Relaxed crystal structures

BiSbTe2Se (R3m), relaxed in r2SCAN+D4:
{"group": "R3m", "cell": {"a": 4.255, "c": 30.939}, "sites": [["Sb", "3a", 0, 0, 0.3906], ["Bi", "3a", 0, 0, 0.6062], ["Se", "3a", 0, 0, -0.0001], ["Te", "3a", 0, 0, 0.7788], ["Te", "3a", 0, 0, 0.2153]]}

BiSbTeSe2 (R-3m), relaxed in r2SCAN+D4:
{"group": "R-3m", "cell": {"a": 4.175, "c": 60.169}, "sites": [["Se", "3a", 0, 0, 0], ["Sb", "6c", 0, 0, 0.3034], ["Te", "6c", 0, 0, 0.3921], ["Se", "6c", 0, 0, 0.1091], ["Bi", "6c", 0, 0, 0.1986], ["Se", "3b", 0, 0, 0.5]]}

Sb2TeSe2 (R-3m), relaxed in r2SCAN+D4:
{"group": "R-3m", "cell": {"a": 4.119, "c": 59.787}, "sites": [["Se", "3a", 0, 0, 0], ["Sb", "6c", 0, 0, 0.3028], ["Te", "6c", 0, 0, 0.3933], ["Se", "6c", 0, 0, 0.1107], ["Sb", "6c", 0, 0, 0.1974], ["Se", "3b", 0, 0, 0.5]]}

Sb2Te2Se (R-3m), relaxed in r2SCAN+D4:
{"group": "R-3m", "cell": {"a": 4.206, "c": 60.812}, "sites": [["Te", "3a", 0, 0, 0], ["Sb", "6c", 0, 0, 0.3001], ["Te", "6c", 0, 0, 0.3949], ["Se", "6c", 0, 0, 0.1094], ["Sb", "6c", 0, 0, 0.2], ["Te", "3b", 0, 0, 0.5]]}

Sb2Te2Se (R-3m), relaxed in r2SCAN+rVV10:
{"group": "R-3m", "cell": {"a": 4.204, "c": 60.428}, "sites": [["Te", "3a", 0, 0, 0], ["Sb", "6c", 0, 0, 0.2999], ["Te", "6c", 0, 0, 0.3953], ["Se", "6c", 0, 0, 0.109], ["Sb", "6c", 0, 0, 0.2001], ["Te", "3b", 0, 0, 0.5]]}
